Relaxed structures from a DFT study of SiBr adsorbed on Si-terminated HfSi(210) (axes b < c < a)

They can include metastable forms and reference structures, such as a clean host or a free molecule. Learned potentials proposed many of the starting structures, and made any amorphous part.

A slab (BrHf24Si25), relaxed in rev-vdW-DF2 with the first 20 atoms held:
50
Lattice="11.48 0 0 -4.7718 9.3161 0 0 0 22.5" pbc="T T F"
Si 0.788 1.233 6
Si 4.815 4.577 6
Si -1.598 5.891 6
Si 2.429 9.235 6
Hf 9.566 1.217 6.156
Hf 3.223 2.393 6.156
Hf 7.18 5.875 6.156
Hf 0.837 7.051 6.156
Hf 6.514 2.595 6.669
Hf 0.172 3.771 6.669
Hf 4.129 7.253 6.669
Hf -2.214 8.428 6.669
Si 4.923 0.411 6.825
Si 8.95 3.754 6.825
Si 2.537 5.069 6.825
Si 6.564 8.412 6.825
Si 2.329 3.303 8.543
Si 7.395 4.618 8.543
Si -0.057 7.961 8.543
Si 5.009 9.276 8.543
Hf 0.758 1.099 8.745
Hf 4.691 4.604 8.749
Hf 2.303 9.263 8.75
Hf -1.658 5.779 8.772
Hf 4.031 1.334 9.245
Hf 9.174 2.498 9.241
Hf 1.642 6.009 9.229
Hf 6.798 7.143 9.245
Si 4.065 7.176 9.348
Si 6.453 2.516 9.355
Si 0.079 3.784 9.358
Si -2.31 8.429 9.427
Si -0.217 2.028 11.127
Hf 2.253 3.296 11.185
Hf 7.388 4.516 11.187
Hf -0.131 7.974 11.197
Hf 4.96 9.151 11.176
Si 4.97 3.306 11.348
Si -2.536 6.744 11.394
Si 2.565 7.961 11.352
Hf 6.74 1.215 11.618
Hf 4.348 5.885 11.621
Hf -0.811 4.707 11.697
Hf 1.536 0.161 11.836
Si 4.042 1.162 12.033
Si 1.61 5.853 12.042
Si 6.647 7.153 12.038
Si 9.024 2.507 12.067
Si 0.677 2.937 13.26
Br 0.676 0.605 14.383

A slab (BrHf24Si25), relaxed in rev-vdW-DF2 with the first 20 atoms held:
50
Lattice="11.48 0 0 -4.7718 9.3161 0 0 0 22.5" pbc="T T F"
Si 0.788 1.233 6
Si 4.815 4.577 6
Si -1.598 5.891 6
Si 2.429 9.235 6
Hf 9.566 1.217 6.156
Hf 3.223 2.393 6.156
Hf 7.18 5.875 6.156
Hf 0.837 7.051 6.156
Hf 6.514 2.595 6.669
Hf 0.172 3.771 6.669
Hf 4.129 7.253 6.669
Hf -2.214 8.428 6.669
Si 4.923 0.411 6.825
Si 8.95 3.754 6.825
Si 2.537 5.069 6.825
Si 6.564 8.412 6.825
Si 2.329 3.303 8.543
Si 7.395 4.618 8.543
Si -0.057 7.961 8.543
Si 5.009 9.276 8.543
Hf 4.691 4.612 8.748
Hf 0.737 1.106 8.761
Hf -1.636 5.763 8.762
Hf 2.303 9.27 8.754
Hf 4.024 1.351 9.223
Hf 9.184 2.489 9.246
Hf 6.791 7.143 9.242
Hf 1.641 5.994 9.26
Si -2.304 8.417 9.344
Si 6.457 2.524 9.357
Si 0.082 3.76 9.393
Si 4.064 7.182 9.352
Hf 2.267 3.294 11.168
Hf 7.387 4.525 11.186
Hf -0.159 7.998 11.2
Hf 4.993 9.186 11.182
Si 4.966 3.319 11.346
Si -2.541 6.732 11.298
Si 2.575 7.964 11.33
Si -0.143 2.075 11.351
Hf 1.602 0.096 11.625
Hf 6.746 1.225 11.627
Hf 4.424 5.902 11.61
Hf -0.785 4.761 11.779
Si 3.997 1.204 12.042
Si 9.035 2.515 12.041
Si 1.767 5.754 12.117
Si 6.691 7.21 12.067
Si 0.396 6.965 13.644
Br -0.915 4.981 14.429

A slab (BrHf24Si25), relaxed in rev-vdW-DF2 with the first 20 atoms held:
50
Lattice="11.48 0 0 -4.7718 9.3161 0 0 0 22.5" pbc="T T F"
Si 0.788 1.233 6
Si 4.815 4.577 6
Si -1.598 5.891 6
Si 2.429 9.235 6
Hf 9.566 1.217 6.156
Hf 3.223 2.393 6.156
Hf 7.18 5.875 6.156
Hf 0.837 7.051 6.156
Hf 6.514 2.595 6.669
Hf 0.172 3.771 6.669
Hf 4.129 7.253 6.669
Hf -2.214 8.428 6.669
Si 4.923 0.411 6.825
Si 8.95 3.754 6.825
Si 2.537 5.069 6.825
Si 6.564 8.412 6.825
Si 2.329 3.303 8.543
Si 7.395 4.618 8.543
Si -0.057 7.961 8.543
Si 5.009 9.276 8.543
Hf 2.298 9.267 8.743
Hf 0.746 1.099 8.76
Hf 4.688 4.614 8.759
Hf -1.644 5.767 8.768
Hf 4.021 1.338 9.247
Hf 9.182 2.486 9.236
Hf 1.642 5.994 9.247
Hf 6.801 7.147 9.247
Si 6.456 2.519 9.341
Si 0.084 3.758 9.349
Si 4.071 7.178 9.36
Si -2.298 8.422 9.397
Hf 2.262 3.354 11.182
Hf 7.417 4.491 11.167
Hf -0.116 8 11.187
Hf 5.004 9.199 11.191
Si -0.135 2.101 11.296
Si -2.474 6.729 11.342
Si 2.577 7.982 11.326
Si 4.974 3.332 11.356
Hf 6.761 1.248 11.617
Hf -0.772 4.741 11.634
Hf 4.352 5.903 11.645
Hf 1.574 0.089 11.803
Si 4.034 1.204 12.038
Si 9.064 2.549 12.045
Si 6.728 7.03 12.039
Si 1.618 5.86 12.075
Si 5.908 8.561 13.598
Br 1.392 0.178 14.473

A slab (BrHf24Si25), relaxed in rev-vdW-DF2 with the first 20 atoms held:
50
Lattice="11.48 0 0 -4.7718 9.3161 0 0 0 22.5" pbc="T T F"
Si 0.788 1.233 6
Si 4.815 4.577 6
Si -1.598 5.891 6
Si 2.429 9.235 6
Hf 9.566 1.217 6.156
Hf 3.223 2.393 6.156
Hf 7.18 5.875 6.156
Hf 0.837 7.051 6.156
Hf 6.514 2.595 6.669
Hf 0.172 3.771 6.669
Hf 4.129 7.253 6.669
Hf -2.214 8.428 6.669
Si 4.923 0.411 6.825
Si 8.95 3.754 6.825
Si 2.537 5.069 6.825
Si 6.564 8.412 6.825
Si 2.329 3.303 8.543
Si 7.395 4.618 8.543
Si -0.057 7.961 8.543
Si 5.009 9.276 8.543
Hf 2.303 9.284 8.738
Hf 0.748 1.11 8.751
Hf 4.694 4.615 8.767
Hf -1.643 5.775 8.751
Hf 4.022 1.34 9.21
Hf 9.187 2.473 9.235
Hf 1.64 6.012 9.23
Si 0.081 3.77 9.344
Hf 6.793 7.139 9.27
Si 6.463 2.52 9.427
Si 4.069 7.196 9.356
Si -2.313 8.418 9.35
Hf 2.269 3.385 11.176
Hf 7.455 4.51 11.213
Hf -0.15 8.042 11.177
Hf 5.021 9.2 11.183
Si -0.105 2.093 11.329
Si -2.508 6.755 11.344
Si 2.556 8.029 11.29
Si 4.983 3.39 11.386
Hf 1.607 0.095 11.633
Hf -0.77 4.759 11.625
Hf 4.301 5.954 11.674
Hf 6.759 1.256 11.925
Si 3.953 1.274 12.002
Si 9.139 2.538 12.034
Si 1.582 5.915 12.049
Si 6.67 7.213 12.092
Si 6.077 5.051 13.385
Br 6.752 0.902 14.426

A slab (BrHf24Si25), relaxed in rev-vdW-DF2 with the first 20 atoms held:
50
Lattice="11.48 0 0 -4.7718 9.3161 0 0 0 22.5" pbc="T T F"
Si 0.788 1.233 6
Si 4.815 4.577 6
Si -1.598 5.891 6
Si 2.429 9.235 6
Hf 9.566 1.217 6.156
Hf 3.223 2.393 6.156
Hf 7.18 5.875 6.156
Hf 0.837 7.051 6.156
Hf 6.514 2.595 6.669
Hf 0.172 3.771 6.669
Hf 4.129 7.253 6.669
Hf -2.214 8.428 6.669
Si 4.923 0.411 6.825
Si 8.95 3.754 6.825
Si 2.537 5.069 6.825
Si 6.564 8.412 6.825
Si 2.329 3.303 8.543
Si 7.395 4.618 8.543
Si -0.057 7.961 8.543
Si 5.009 9.276 8.543
Hf 0.744 1.106 8.749
Hf 2.3 9.271 8.749
Hf 4.687 4.617 8.75
Hf -1.644 5.764 8.762
Hf 4.023 1.337 9.228
Hf 9.175 2.478 9.242
Hf 1.64 5.999 9.248
Hf 6.787 7.155 9.239
Si -2.307 8.413 9.344
Si 6.453 2.519 9.406
Si 0.074 3.763 9.352
Si 4.063 7.186 9.351
Hf 2.253 3.359 11.178
Hf 7.355 4.539 11.22
Hf -0.147 8.013 11.183
Hf 5.02 9.166 11.168
Si -0.069 2.066 11.318
Si 4.93 3.333 11.322
Si -2.528 6.733 11.35
Si 2.563 8.003 11.351
Hf 1.611 0.071 11.626
Hf -0.796 4.739 11.644
Hf 4.348 5.917 11.629
Hf 6.747 1.276 11.802
Si 3.962 1.22 12.029
Si 9.17 2.441 11.985
Si 6.657 7.202 12.045
Si 1.598 5.871 12.066
Si 7.946 3.539 13.635
Br 6.724 1.444 14.479
